Relaxed structures from a DFT study of an adlayer of CHC on Si-terminated ZrSi2(021) (axes c < a < b)

They can include metastable forms and reference structures, such as a clean host or a free molecule. Learned potentials proposed many of the starting structures, and made any amorphous part.

A slab (C16H8Si36Zr18), relaxed in rev-vdW-DF2 with the first 30 atoms held:
78
Lattice="9.9472 0 0 -3.7619 9.2084 0 0 0 27.5" pbc="T T F"
Si 2.498 0.55 6
Si 4.559 3.619 6
Si 6.621 6.689 6
Si 7.399 1.712 6.352
Si -0.487 4.781 6.352
Si 1.575 7.851 6.352
Zr 9.669 0.187 7.045
Zr 1.783 3.256 7.045
Zr 3.845 6.326 7.045
Zr 4.782 1.242 7.301
Zr 6.844 4.311 7.301
Zr -1.041 7.381 7.301
Si -0.833 2.787 7.993
Si 1.229 5.856 7.993
Si 3.291 8.926 7.993
Si 2.007 0.879 8.345
Si 4.068 3.949 8.345
Si 6.13 7.018 8.345
Si 5.917 2.707 9.291
Si -1.969 5.777 9.291
Si 0.093 8.846 9.291
Si 8.756 0.8 9.642
Si 0.871 3.869 9.642
Si 2.932 6.939 9.642
Zr 3.141 2.345 10.335
Zr 5.202 5.414 10.335
Zr -2.683 8.484 10.335
Zr 6.14 0.33 10.591
Zr 8.202 3.4 10.591
Zr 0.316 6.469 10.591
Si 4.631 7.994 11.242
Si 0.494 1.856 11.329
Si 2.528 4.9 11.293
Si 5.438 3.009 11.601
Si -2.475 6.119 11.635
Si -0.394 9.164 11.637
Si 1.38 7.964 12.642
Si 7.244 1.889 12.655
Si 4.236 5.997 12.794
Si 2.243 2.904 12.882
Si -0.793 5.023 12.874
Si -3.576 9.068 12.907
Zr 4.619 1.348 13.616
Zr 6.466 4.403 13.656
Zr -1.27 7.645 13.723
Zr 3.747 8.655 13.761
Zr -0.352 2.56 13.904
Zr 1.728 5.606 13.898
Si 5.475 6.826 14.592
C -1.709 5.522 14.723
Si 3.368 3.619 14.818
Si 1.246 0.656 14.945
C 5.027 3.143 15.114
Si 6.965 1.84 15.201
C 7.111 6.27 15.196
C 0.129 9.049 15.239
C 8.504 0.974 15.331
C 2.803 7.192 15.414
C 0.75 3.991 15.489
C 4.156 7.23 15.829
C -1.115 9.114 15.834
C 6.152 3.263 15.936
Si -0.304 5.399 15.853
Si 1.747 8.615 15.903
C -0.217 1.036 15.967
C 2.056 4.035 15.992
H 7.074 6.346 16.297
H 4.455 7.827 16.707
H 6.283 3.913 16.81
H -1.342 8.661 16.813
H -0.076 1.617 16.893
H 2.32 4.615 16.891
C 5.873 0.154 17.53
C -0.507 6.116 17.506
C 6.147 0.63 18.619
C -0.522 6.618 18.617
H 6.383 1.057 19.572
H -0.538 7.063 19.592

A slab (C18H9Si36Zr18), relaxed in rev-vdW-DF2 with the first 30 atoms held:
81
Lattice="9.9472 0 0 -3.7619 9.2084 0 0 0 27.5" pbc="T T F"
Si 2.498 0.55 6
Si 4.559 3.619 6
Si 6.621 6.689 6
Si 7.399 1.712 6.352
Si -0.487 4.781 6.352
Si 1.575 7.851 6.352
Zr 9.669 0.187 7.045
Zr 1.783 3.256 7.045
Zr 3.845 6.326 7.045
Zr 4.782 1.242 7.301
Zr 6.844 4.311 7.301
Zr -1.041 7.381 7.301
Si -0.833 2.787 7.993
Si 1.229 5.856 7.993
Si 3.291 8.926 7.993
Si 2.007 0.879 8.345
Si 4.068 3.949 8.345
Si 6.13 7.018 8.345
Si 5.917 2.707 9.291
Si -1.969 5.777 9.291
Si 0.093 8.846 9.291
Si 8.756 0.8 9.642
Si 0.871 3.869 9.642
Si 2.932 6.939 9.642
Zr 3.141 2.345 10.335
Zr 5.202 5.414 10.335
Zr -2.683 8.484 10.335
Zr 6.14 0.33 10.591
Zr 8.202 3.4 10.591
Zr 0.316 6.469 10.591
Si 0.531 1.906 11.236
Si 2.585 4.973 11.249
Si 4.638 8.038 11.234
Si 5.44 3.044 11.615
Si -2.45 6.104 11.599
Si -0.364 9.174 11.6
Si 7.129 1.855 12.832
Si 2.288 2.939 12.845
Si -0.737 4.904 12.768
Si 1.31 7.958 12.838
Si -3.543 9.082 12.845
Si 4.331 6.026 12.853
Zr 4.534 1.415 13.633
Zr 6.594 4.537 13.636
Zr -1.319 7.579 13.583
Zr -0.362 2.337 13.831
Zr 1.672 5.374 13.836
Zr 3.75 8.484 13.848
Si 1.964 1.226 14.496
Si 4.004 4.32 14.518
Si 6.08 7.39 14.504
C 6.422 2.413 14.705
C -1.444 5.523 14.704
C 0.568 8.435 14.684
C 3.242 0.058 15.174
C 5.288 3.162 15.202
C -2.556 6.286 15.216
C 8.816 0.668 15.36
C 0.873 3.656 15.403
C 2.925 6.77 15.381
C 1.24 2.339 15.78
C 3.237 5.466 15.786
C 5.355 8.557 15.761
Si -0.703 4.348 15.875
Si 7.272 1.392 16.011
Si 1.587 7.784 16.122
H 3.167 0.143 16.27
H 5.227 3.232 16.3
H 7.33 6.37 16.312
H 0.813 1.881 16.686
H 2.817 5.039 16.71
H 4.935 8.135 16.689
C 6.1 0.097 16.787
C -1.662 4.154 17.407
C 0.522 6.995 17.396
C 6.445 1.077 17.608
C 7.616 4.051 18.421
C -0.011 6.591 18.416
H 6.272 1.33 18.659
H 7.024 3.94 19.308
H -0.501 6.202 19.285

A slab (C18H9Si36Zr18), relaxed in rev-vdW-DF2 with the first 30 atoms held:
81
Lattice="9.9472 0 0 -3.7619 9.2084 0 0 0 27.5" pbc="T T F"
Si 2.498 0.55 6
Si 4.559 3.619 6
Si 6.621 6.689 6
Si 7.399 1.712 6.352
Si -0.487 4.781 6.352
Si 1.575 7.851 6.352
Zr 9.669 0.187 7.045
Zr 1.783 3.256 7.045
Zr 3.845 6.326 7.045
Zr 4.782 1.242 7.301
Zr 6.844 4.311 7.301
Zr -1.041 7.381 7.301
Si -0.833 2.787 7.993
Si 1.229 5.856 7.993
Si 3.291 8.926 7.993
Si 2.007 0.879 8.345
Si 4.068 3.949 8.345
Si 6.13 7.018 8.345
Si 5.917 2.707 9.291
Si -1.969 5.777 9.291
Si 0.093 8.846 9.291
Si 8.756 0.8 9.642
Si 0.871 3.869 9.642
Si 2.932 6.939 9.642
Zr 3.141 2.345 10.335
Zr 5.202 5.414 10.335
Zr -2.683 8.484 10.335
Zr 6.14 0.33 10.591
Zr 8.202 3.4 10.591
Zr 0.316 6.469 10.591
Si 2.572 4.932 11.218
Si 4.619 8.006 11.23
Si 0.497 1.873 11.255
Si 5.429 3.018 11.615
Si -2.455 6.089 11.606
Si -0.392 9.16 11.602
Si 7.182 1.914 12.843
Si -0.703 4.991 12.822
Si 4.33 5.971 12.832
Si 1.341 8.033 12.806
Si 2.258 2.88 12.858
Si -3.591 9.062 12.859
Zr 4.519 1.397 13.637
Zr 6.568 4.485 13.619
Zr -1.363 7.556 13.61
Zr 1.841 5.565 13.777
Zr 3.862 8.651 13.832
Zr -0.25 2.554 13.855
Si 1.641 0.811 14.512
Si 3.731 3.858 14.483
Si 5.771 6.93 14.5
C 0.568 8.441 14.649
C 6.445 2.404 14.722
C -1.455 5.461 14.727
C 3.217 0.035 15.167
C 5.288 3.131 15.203
C 7.324 6.177 15.21
C 3.068 6.879 15.307
C 8.913 0.858 15.399
C 1.057 3.989 15.391
C 4.384 7.139 15.739
C 0.29 1.058 15.798
C 2.399 4.138 15.765
Si 1.635 7.774 16.041
Si 7.307 1.403 16.051
Si -0.298 4.969 16.103
H 3.123 0.044 16.266
H 5.172 3.156 16.299
H 7.197 6.192 16.304
H 0.532 1.562 16.745
H 2.673 4.671 16.688
H 4.584 7.675 16.681
C 6.1 0.081 16.789
C 0.396 6.679 17.025
C -1.271 4.212 17.466
C 6.43 1.058 17.622
C -0.211 6.982 18.092
C 8.09 3.781 18.443
H 6.198 1.303 18.665
H -0.885 6.92 18.93
H 7.573 3.384 19.293

A slab (C18H9Si36Zr18), relaxed in rev-vdW-DF2 with the first 30 atoms held:
81
Lattice="9.9472 0 0 -3.7619 9.2084 0 0 0 27.5" pbc="T T F"
Si 2.498 0.55 6
Si 4.559 3.619 6
Si 6.621 6.689 6
Si 7.399 1.712 6.352
Si -0.487 4.781 6.352
Si 1.575 7.851 6.352
Zr 9.669 0.187 7.045
Zr 1.783 3.256 7.045
Zr 3.845 6.326 7.045
Zr 4.782 1.242 7.301
Zr 6.844 4.311 7.301
Zr -1.041 7.381 7.301
Si -0.833 2.787 7.993
Si 1.229 5.856 7.993
Si 3.291 8.926 7.993
Si 2.007 0.879 8.345
Si 4.068 3.949 8.345
Si 6.13 7.018 8.345
Si 5.917 2.707 9.291
Si -1.969 5.777 9.291
Si 0.093 8.846 9.291
Si 8.756 0.8 9.642
Si 0.871 3.869 9.642
Si 2.932 6.939 9.642
Zr 3.141 2.345 10.335
Zr 5.202 5.414 10.335
Zr -2.683 8.484 10.335
Zr 6.14 0.33 10.591
Zr 8.202 3.4 10.591
Zr 0.316 6.469 10.591
Si 0.502 1.87 11.245
Si 2.567 4.934 11.231
Si 4.617 8.004 11.231
Si 5.426 3.017 11.61
Si -2.456 6.096 11.602
Si -0.386 9.157 11.607
Si 7.183 1.914 12.83
Si -0.699 4.978 12.794
Si 4.316 5.976 12.837
Si 1.349 8.035 12.826
Si 2.261 2.888 12.861
Si -3.584 9.044 12.859
Zr 4.522 1.397 13.638
Zr 6.556 4.496 13.597
Zr -1.349 7.547 13.611
Zr -0.254 2.528 13.829
Zr 1.828 5.57 13.816
Zr 3.87 8.656 13.836
Si 1.654 0.807 14.498
Si 3.737 3.859 14.482
Si 5.765 6.928 14.506
C 6.46 2.418 14.697
C -1.468 5.465 14.713
C 0.574 8.44 14.678
C 3.216 0.032 15.173
C 5.302 3.132 15.19
C 7.326 6.186 15.213
C 3.063 6.912 15.34
C 8.939 0.864 15.385
C 1.081 3.994 15.41
C 0.317 1.044 15.783
C 2.425 4.13 15.778
C 4.387 7.15 15.756
Si 7.353 1.457 16.029
Si -0.451 4.644 15.99
Si 1.657 7.843 16.087
H 3.105 0.049 16.27
H 5.195 3.156 16.287
H 7.211 6.199 16.309
H 0.563 1.555 16.727
H 2.693 4.646 16.711
H 4.607 7.68 16.696
C 6.157 0.158 16.767
C 0.588 7.025 17.355
C -1.367 4.133 17.466
C 6.493 1.126 17.608
C -0.021 6.786 18.388
C 8.025 3.886 18.524
H 6.279 1.368 18.655
H -0.58 6.505 19.258
H 7.524 3.631 19.437

A slab (C20H10Si36Zr18), relaxed in rev-vdW-DF2 with the first 30 atoms held:
84
Lattice="9.9472 0 0 -3.7619 9.2084 0 0 0 27.5" pbc="T T F"
Si 2.498 0.55 6
Si 4.559 3.619 6
Si 6.621 6.689 6
Si 7.399 1.712 6.352
Si -0.487 4.781 6.352
Si 1.575 7.851 6.352
Zr 9.669 0.187 7.045
Zr 1.783 3.256 7.045
Zr 3.845 6.326 7.045
Zr 4.782 1.242 7.301
Zr 6.844 4.311 7.301
Zr -1.041 7.381 7.301
Si -0.833 2.787 7.993
Si 1.229 5.856 7.993
Si 3.291 8.926 7.993
Si 2.007 0.879 8.345
Si 4.068 3.949 8.345
Si 6.13 7.018 8.345
Si 5.917 2.707 9.291
Si -1.969 5.777 9.291
Si 0.093 8.846 9.291
Si 8.756 0.8 9.642
Si 0.871 3.869 9.642
Si 2.932 6.939 9.642
Zr 3.141 2.345 10.335
Zr 5.202 5.414 10.335
Zr -2.683 8.484 10.335
Zr 6.14 0.33 10.591
Zr 8.202 3.4 10.591
Zr 0.316 6.469 10.591
Si 0.528 1.858 11.226
Si 2.571 4.939 11.262
Si 4.63 8 11.28
Si 5.434 3.045 11.626
Si -2.467 6.055 11.634
Si -0.383 9.187 11.614
Si 7.175 1.853 12.593
Si 4.303 5.967 12.829
Si 1.356 8.02 12.784
Si 2.309 2.972 12.888
Si -0.717 5.01 12.897
Si -3.606 9.079 12.946
Zr -1.365 7.593 13.625
Zr 4.561 1.452 13.706
Zr -0.33 2.492 13.705
Zr 6.652 4.322 13.844
Zr 1.782 5.586 13.845
Zr 3.758 8.763 13.834
Si 5.756 6.965 14.451
C 0.61 8.362 14.619
Si 1.737 0.991 14.755
C -1.472 5.588 14.784
Si 3.56 3.917 14.863
C -0.463 9.188 15.148
C 7.988 2.887 15.241
C 7.335 6.331 15.245
C 8.306 1.381 15.281
C 5.253 2.879 15.267
C 0.778 3.822 15.431
C 3.081 6.973 15.367
C 5.151 4.217 15.712
C 4.4 7.29 15.717
Si 6.554 1.696 15.916
C 2.031 4.113 15.915
Si -0.923 4.231 15.981
Si 1.626 7.808 16.117
H 8.901 1.063 16.151
H -0.506 9.201 16.247
H 7.21 6.383 16.338
C 1.243 0.978 16.544
H 4.639 7.84 16.643
H 5.502 4.618 16.667
C 5.864 0.184 16.877
H 2.186 4.599 16.892
C 0.705 6.882 17.39
C 0.903 0.961 17.716
C 6.252 1.172 17.657
C -1.586 4.458 17.692
C 0.365 6.456 18.481
H 0.595 0.957 18.743
H 6.3 1.377 18.732
C 7.734 4.38 18.735
H 0.04 6.047 19.415
H 7.193 4.334 19.66

A slab (C20H10Si36Zr18), relaxed in rev-vdW-DF2 with the first 30 atoms held:
84
Lattice="9.9472 0 0 -3.7619 9.2084 0 0 0 27.5" pbc="T T F"
Si 2.498 0.55 6
Si 4.559 3.619 6
Si 6.621 6.689 6
Si 7.399 1.712 6.352
Si -0.487 4.781 6.352
Si 1.575 7.851 6.352
Zr 9.669 0.187 7.045
Zr 1.783 3.256 7.045
Zr 3.845 6.326 7.045
Zr 4.782 1.242 7.301
Zr 6.844 4.311 7.301
Zr -1.041 7.381 7.301
Si -0.833 2.787 7.993
Si 1.229 5.856 7.993
Si 3.291 8.926 7.993
Si 2.007 0.879 8.345
Si 4.068 3.949 8.345
Si 6.13 7.018 8.345
Si 5.917 2.707 9.291
Si -1.969 5.777 9.291
Si 0.093 8.846 9.291
Si 8.756 0.8 9.642
Si 0.871 3.869 9.642
Si 2.932 6.939 9.642
Zr 3.141 2.345 10.335
Zr 5.202 5.414 10.335
Zr -2.683 8.484 10.335
Zr 6.14 0.33 10.591
Zr 8.202 3.4 10.591
Zr 0.316 6.469 10.591
Si 0.509 1.848 11.3
Si 2.546 4.922 11.252
Si 4.672 8.03 11.253
Si 5.44 2.99 11.626
Si -2.468 6.089 11.64
Si -0.406 9.203 11.651
Si 7.281 1.881 12.623
Si 1.333 8.065 12.675
Si 2.253 2.911 12.838
Si 4.231 6.002 12.812
Si -0.82 4.97 12.948
Si -3.57 9.056 12.902
Zr 6.401 4.445 13.7
Zr -1.343 7.618 13.718
Zr 3.762 8.693 13.748
Zr 4.574 1.408 13.812
Zr 1.698 5.697 13.806
Zr -0.236 2.449 13.905
Si 5.641 6.978 14.509
Si 3.571 3.935 14.552
C -1.636 5.439 14.741
C 6.154 2.723 15.104
C 7.18 6.217 15.21
C 2.9 7.138 15.342
C 0.128 8.973 15.322
C 8.551 0.812 15.352
C 0.86 3.955 15.354
C 5.014 3.376 15.56
Si 1.528 1.194 15.742
C 2.154 4.319 15.723
Si 6.806 1.204 15.799
C 4.227 7.264 15.756
C -1.191 8.862 15.794
C -0.305 1.184 16.108
Si 1.304 7.726 16.08
Si -0.561 4.836 16.155
H 7.071 6.237 16.308
H 4.751 3.392 16.633
H 2.396 4.854 16.65
H -1.439 8.155 16.606
H 4.485 7.746 16.713
C 0.25 6.293 16.881
H -0.467 1.788 17.019
C 2.21 1.988 17.266
C -1.619 4.046 17.422
C 6.361 0.876 17.537
C 0.837 7.083 17.747
C 2.701 2.364 18.317
C 7.654 3.723 18.383
C 6.112 0.668 18.712
H 0.926 7.186 18.831
H 3.121 2.71 19.24
H 7.056 3.393 19.208
H 5.873 0.46 19.736

A slab (C20H10Si36Zr18), relaxed in rev-vdW-DF2 with the first 30 atoms held:
84
Lattice="9.9472 0 0 -3.7619 9.2084 0 0 0 27.5" pbc="T T F"
Si 2.498 0.55 6
Si 4.559 3.619 6
Si 6.621 6.689 6
Si 7.399 1.712 6.352
Si -0.487 4.781 6.352
Si 1.575 7.851 6.352
Zr 9.669 0.187 7.045
Zr 1.783 3.256 7.045
Zr 3.845 6.326 7.045
Zr 4.782 1.242 7.301
Zr 6.844 4.311 7.301
Zr -1.041 7.381 7.301
Si -0.833 2.787 7.993
Si 1.229 5.856 7.993
Si 3.291 8.926 7.993
Si 2.007 0.879 8.345
Si 4.068 3.949 8.345
Si 6.13 7.018 8.345
Si 5.917 2.707 9.291
Si -1.969 5.777 9.291
Si 0.093 8.846 9.291
Si 8.756 0.8 9.642
Si 0.871 3.869 9.642
Si 2.932 6.939 9.642
Zr 3.141 2.345 10.335
Zr 5.202 5.414 10.335
Zr -2.683 8.484 10.335
Zr 6.14 0.33 10.591
Zr 8.202 3.4 10.591
Zr 0.316 6.469 10.591
Si 0.528 1.854 11.239
Si 2.578 4.943 11.259
Si 4.627 8.002 11.293
Si 5.44 3.062 11.634
Si -2.455 6.042 11.647
Si -0.403 9.164 11.631
Si 7.172 1.872 12.604
Si -0.604 4.908 12.633
Si 4.298 5.982 12.839
Si 1.336 8.025 12.79
Si 2.305 2.98 12.889
Si -3.613 9.066 12.977
Zr 4.56 1.47 13.701
Zr -0.331 2.534 13.728
Zr -1.407 7.483 13.715
Zr 1.755 5.597 13.838
Zr 3.735 8.783 13.847
Zr 6.718 4.367 13.874
Si 5.734 6.991 14.505
C 0.589 8.361 14.609
Si 1.717 0.96 14.718
Si 3.55 3.937 14.863
C -1.534 5.736 15.125
C -0.473 9.202 15.126
C 8.282 1.438 15.296
C 5.246 2.912 15.252
C 7.976 2.948 15.262
C 0.766 3.856 15.423
C 3.028 6.978 15.384
C 7.232 6.366 15.505
C 5.139 4.242 15.718
C 4.339 7.304 15.735
Si 6.534 1.724 15.915
C 2.018 4.142 15.914
Si -0.916 4.246 16.073
Si 1.574 7.819 16.128
H 3.246 0.021 16.225
H 8.876 1.111 16.164
C 1.212 0.965 16.503
H 6.925 6.383 16.564
H 5.467 4.611 16.694
H 4.575 7.841 16.672
C 5.838 0.2 16.861
H 2.175 4.631 16.891
C 0.542 6.992 17.384
C 6.205 1.193 17.645
C 0.899 0.972 17.682
C -1.339 4.177 17.87
C -0.032 6.741 18.43
H 0.603 1.012 18.711
H 6.233 1.402 18.72
C 8.22 3.887 18.989
H -0.555 6.476 19.325
H 7.89 3.656 19.983

A slab (C20H10Si36Zr18), relaxed in rev-vdW-DF2 with the first 30 atoms held:
84
Lattice="9.9472 0 0 -3.7619 9.2084 0 0 0 27.5" pbc="T T F"
Si 2.498 0.55 6
Si 4.559 3.619 6
Si 6.621 6.689 6
Si 7.399 1.712 6.352
Si -0.487 4.781 6.352
Si 1.575 7.851 6.352
Zr 9.669 0.187 7.045
Zr 1.783 3.256 7.045
Zr 3.845 6.326 7.045
Zr 4.782 1.242 7.301
Zr 6.844 4.311 7.301
Zr -1.041 7.381 7.301
Si -0.833 2.787 7.993
Si 1.229 5.856 7.993
Si 3.291 8.926 7.993
Si 2.007 0.879 8.345
Si 4.068 3.949 8.345
Si 6.13 7.018 8.345
Si 5.917 2.707 9.291
Si -1.969 5.777 9.291
Si 0.093 8.846 9.291
Si 8.756 0.8 9.642
Si 0.871 3.869 9.642
Si 2.932 6.939 9.642
Zr 3.141 2.345 10.335
Zr 5.202 5.414 10.335
Zr -2.683 8.484 10.335
Zr 6.14 0.33 10.591
Zr 8.202 3.4 10.591
Zr 0.316 6.469 10.591
Si 2.558 4.93 11.226
Si 0.509 1.864 11.306
Si 4.659 8.047 11.271
Si 5.428 2.997 11.623
Si -2.45 6.084 11.61
Si -0.393 9.168 11.603
Si 1.38 8.029 12.639
Si 2.265 2.959 12.804
Si 4.299 6.006 12.822
Si 7.158 1.954 12.902
Si -0.738 4.966 12.892
Si -3.609 9.066 12.885
Zr 6.551 4.514 13.648
Zr -1.38 7.642 13.631
Zr 4.412 1.332 13.718
Zr 1.78 5.676 13.771
Zr 3.788 8.685 13.834
Zr -0.156 2.458 13.965
Si 3.676 3.936 14.456
Si 5.735 6.981 14.495
C 6.3 2.389 14.713
C -1.451 5.57 14.704
C 5.176 3.164 15.185
C 7.273 6.188 15.188
C 0.176 8.719 15.177
C 3.003 7.004 15.318
C 8.691 0.817 15.449
C 1.023 4.026 15.376
Si 1.734 1.011 15.65
C 2.337 4.312 15.732
C 4.339 7.196 15.738
C -1.095 8.617 15.767
Si 1.677 8.072 16.032
C -0.056 1.109 16.089
Si -0.445 4.836 16.108
Si 7.237 1.703 16.166
H 5.065 3.225 16.281
H 7.156 6.198 16.284
H 2.603 4.861 16.645
H -1.291 7.967 16.631
H 4.561 7.722 16.68
C 8.333 3.629 16.767
C 6.242 0.387 16.944
H -0.096 1.763 16.98
C 2.551 1.839 17.091
C 7.471 3.014 17.505
C -0.164 5.96 17.549
C 1.905 8.747 17.749
C 3.136 2.213 18.095
H 7.105 3.124 18.534
C -0.152 6.365 18.702
H 1.725 8.586 18.814
H 3.635 2.569 18.973
H -0.124 6.77 19.694

A slab (C22H11Si36Zr18), relaxed in rev-vdW-DF2 with the first 30 atoms held:
87
Lattice="9.9472 0 0 -3.7619 9.2084 0 0 0 27.5" pbc="T T F"
Si 2.498 0.55 6
Si 4.559 3.619 6
Si 6.621 6.689 6
Si 7.399 1.712 6.352
Si -0.487 4.781 6.352
Si 1.575 7.851 6.352
Zr 9.669 0.187 7.045
Zr 1.783 3.256 7.045
Zr 3.845 6.326 7.045
Zr 4.782 1.242 7.301
Zr 6.844 4.311 7.301
Zr -1.041 7.381 7.301
Si -0.833 2.787 7.993
Si 1.229 5.856 7.993
Si 3.291 8.926 7.993
Si 2.007 0.879 8.345
Si 4.068 3.949 8.345
Si 6.13 7.018 8.345
Si 5.917 2.707 9.291
Si -1.969 5.777 9.291
Si 0.093 8.846 9.291
Si 8.756 0.8 9.642
Si 0.871 3.869 9.642
Si 2.932 6.939 9.642
Zr 3.141 2.345 10.335
Zr 5.202 5.414 10.335
Zr -2.683 8.484 10.335
Zr 6.14 0.33 10.591
Zr 8.202 3.4 10.591
Zr 0.316 6.469 10.591
Si 0.49 1.857 11.337
Si 2.53 4.947 11.253
Si 4.666 8.037 11.299
Si -0.362 9.156 11.582
Si 5.417 3.086 11.702
Si -2.444 6.093 11.669
Si -0.648 4.911 12.642
Si 1.405 7.993 12.637
Si 7.164 1.845 12.653
Si 2.163 2.931 12.814
Si 4.331 5.927 12.855
Si -3.581 9.061 12.857
Zr 4.482 1.336 13.704
Zr -1.148 7.577 13.7
Zr -0.524 2.521 13.825
Zr 1.679 5.57 13.795
Zr 3.722 8.594 13.841
Zr 6.789 4.521 13.884
C 4.744 6.729 14.578
C 1.656 2.886 14.652
C 2.566 0.36 14.752
Si 3.808 4.676 15.011
C -2.488 6.435 15.232
Si 1.413 8.094 15.213
C 5.504 2.568 15.342
C 3.465 6.512 15.274
C 9.435 0.305 15.402
Si 1.168 1.206 15.544
C 8.095 3.53 15.53
C 2.231 3.828 15.515
C -0.109 9.153 15.525
Si 6.047 7.573 15.553
C 5.25 3.86 15.8
C 8.111 0.498 15.93
Si 0.052 5.508 16.091
C -1.439 6.599 16.108
Si 7.123 2.066 16.173
C -0.694 3.801 16.226
H 3.425 6.778 16.338
H 3.623 0.11 16.617
H 1.988 3.811 16.59
H 4.005 8.903 16.607
H 5.736 4.312 16.683
H -1.453 7.386 16.879
H -0.356 3.161 17.059
C 1.535 7.58 17.223
C 1.427 1.406 17.341
C 1.082 6.38 17.334
C 5.652 7.305 17.344
H 1.807 8.38 17.921
C 6.837 2.101 17.996
C 1.659 1.441 18.535
C 5.426 7.052 18.513
C 6.633 2.083 19.197
H 5.225 6.829 19.542
H 1.851 1.48 19.589
H 6.462 2.078 20.254

A slab (C22H11Si36Zr18), relaxed in rev-vdW-DF2 with the first 30 atoms held:
87
Lattice="9.9472 0 0 -3.7619 9.2084 0 0 0 27.5" pbc="T T F"
Si 2.498 0.55 6
Si 4.559 3.619 6
Si 6.621 6.689 6
Si 7.399 1.712 6.352
Si -0.487 4.781 6.352
Si 1.575 7.851 6.352
Zr 9.669 0.187 7.045
Zr 1.783 3.256 7.045
Zr 3.845 6.326 7.045
Zr 4.782 1.242 7.301
Zr 6.844 4.311 7.301
Zr -1.041 7.381 7.301
Si -0.833 2.787 7.993
Si 1.229 5.856 7.993
Si 3.291 8.926 7.993
Si 2.007 0.879 8.345
Si 4.068 3.949 8.345
Si 6.13 7.018 8.345
Si 5.917 2.707 9.291
Si -1.969 5.777 9.291
Si 0.093 8.846 9.291
Si 8.756 0.8 9.642
Si 0.871 3.869 9.642
Si 2.932 6.939 9.642
Zr 3.141 2.345 10.335
Zr 5.202 5.414 10.335
Zr -2.683 8.484 10.335
Zr 6.14 0.33 10.591
Zr 8.202 3.4 10.591
Zr 0.316 6.469 10.591
Si 0.467 1.849 11.268
Si 4.653 8.043 11.258
Si 2.586 5.014 11.373
Si -2.463 6.084 11.618
Si 5.411 3.054 11.707
Si -0.34 9.2 11.668
Si 7.175 1.83 12.676
Si 2.071 2.94 12.666
Si -0.677 4.964 12.657
Si 1.347 8.016 12.808
Si -3.67 9.068 12.841
Si 4.3 6.008 12.864
Zr -1.362 7.585 13.613
Zr -0.43 2.516 13.813
Zr 6.764 4.484 13.785
Zr 3.773 8.62 13.784
Zr 4.391 1.605 13.968
Zr 1.578 5.511 13.969
C 2.046 2.531 14.485
Si 4.178 4.757 14.944
C 2.852 0.007 15.147
C 6.827 6.439 15.101
C 2.855 3.448 15.236
C -1.536 3.857 15.292
C 3.684 6.616 15.344
Si 1.302 0.968 15.529
C 5.82 2.745 15.498
C 9.43 0.139 15.557
C -0.213 4.314 15.653
C 8.211 0.79 15.77
Si 5.421 7.413 15.773
Si -0.344 6.189 15.862
C -2.049 6.85 15.884
H 7.342 0.106 16.006
C 3.989 0.178 15.992
C 5.502 4.016 15.982
C 2.479 6.685 16.076
Si 7.545 2.492 16.184
H 2.79 3.338 16.335
H 0.306 3.821 16.491
Si 1.096 7.828 16.636
H 2.264 5.782 16.692
H -2.163 7.614 16.681
H 3.935 0.905 16.824
H 6.038 4.526 16.799
C 1.316 1.583 17.261
C 5.306 7.31 17.599
C 7.583 2.667 18.012
C 1.335 1.926 18.429
C 1.406 8.21 18.404
C 5.217 7.245 18.809
C 7.578 2.854 19.215
H 1.337 2.233 19.456
C 1.608 8.482 19.574
H 5.128 7.19 19.875
H 7.573 3.014 20.274
H 1.793 8.73 20.599

A slab (C22H11Si36Zr18), relaxed in rev-vdW-DF2 with the first 30 atoms held:
87
Lattice="9.9472 0 0 -3.7619 9.2084 0 0 0 27.5" pbc="T T F"
Si 2.498 0.55 6
Si 4.559 3.619 6
Si 6.621 6.689 6
Si 7.399 1.712 6.352
Si -0.487 4.781 6.352
Si 1.575 7.851 6.352
Zr 9.669 0.187 7.045
Zr 1.783 3.256 7.045
Zr 3.845 6.326 7.045
Zr 4.782 1.242 7.301
Zr 6.844 4.311 7.301
Zr -1.041 7.381 7.301
Si -0.833 2.787 7.993
Si 1.229 5.856 7.993
Si 3.291 8.926 7.993
Si 2.007 0.879 8.345
Si 4.068 3.949 8.345
Si 6.13 7.018 8.345
Si 5.917 2.707 9.291
Si -1.969 5.777 9.291
Si 0.093 8.846 9.291
Si 8.756 0.8 9.642
Si 0.871 3.869 9.642
Si 2.932 6.939 9.642
Zr 3.141 2.345 10.335
Zr 5.202 5.414 10.335
Zr -2.683 8.484 10.335
Zr 6.14 0.33 10.591
Zr 8.202 3.4 10.591
Zr 0.316 6.469 10.591
Si 0.489 1.859 11.323
Si 2.544 4.95 11.253
Si 4.68 8.039 11.305
Si -0.396 9.192 11.589
Si 5.426 3.078 11.701
Si -2.449 6.085 11.658
Si 1.401 8.004 12.599
Si 7.18 1.842 12.665
Si -0.639 4.909 12.669
Si 2.155 2.934 12.8
Si 4.348 5.964 12.922
Si -3.557 9.09 12.857
Zr -1.262 7.59 13.6
Zr 4.495 1.349 13.697
Zr -0.479 2.475 13.84
Zr 1.695 5.601 13.803
Zr 3.778 8.62 13.847
Zr 6.812 4.498 13.871
C 1.784 2.75 14.654
C 4.735 6.761 14.707
C 2.705 0.188 15.019
Si 3.796 4.707 15.043
Si 1.391 8.123 14.954
C -2.435 6.42 15.225
C 5.512 2.57 15.34
C 9.484 0.314 15.44
C 3.471 6.529 15.401
C 8.119 3.516 15.505
C 2.206 3.825 15.48
Si 1.264 1.158 15.619
Si 6.103 7.586 15.608
C 3.878 0.033 15.75
C 5.243 3.861 15.795
C 8.158 0.505 15.97
Si 0.121 5.471 16.098
C -1.368 6.575 16.085
Si 7.139 2.066 16.171
C -0.688 3.787 16.222
H 3.38 6.81 16.46
H 1.999 3.773 16.56
H 4.045 8.913 16.646
H 5.722 4.312 16.683
H 4.039 0.409 16.774
H -1.359 7.384 16.834
H -0.372 3.151 17.066
C 1.421 1.487 17.411
C 5.81 7.339 17.421
C 1.042 5.907 17.633
C 6.852 2.144 17.99
C 1.624 1.622 18.604
C 1.716 6.274 18.581
C 5.681 7.097 18.607
C 6.648 2.157 19.191
H 2.303 6.597 19.417
H 1.782 1.755 19.655
H 5.586 6.887 19.653
H 6.474 2.176 20.248
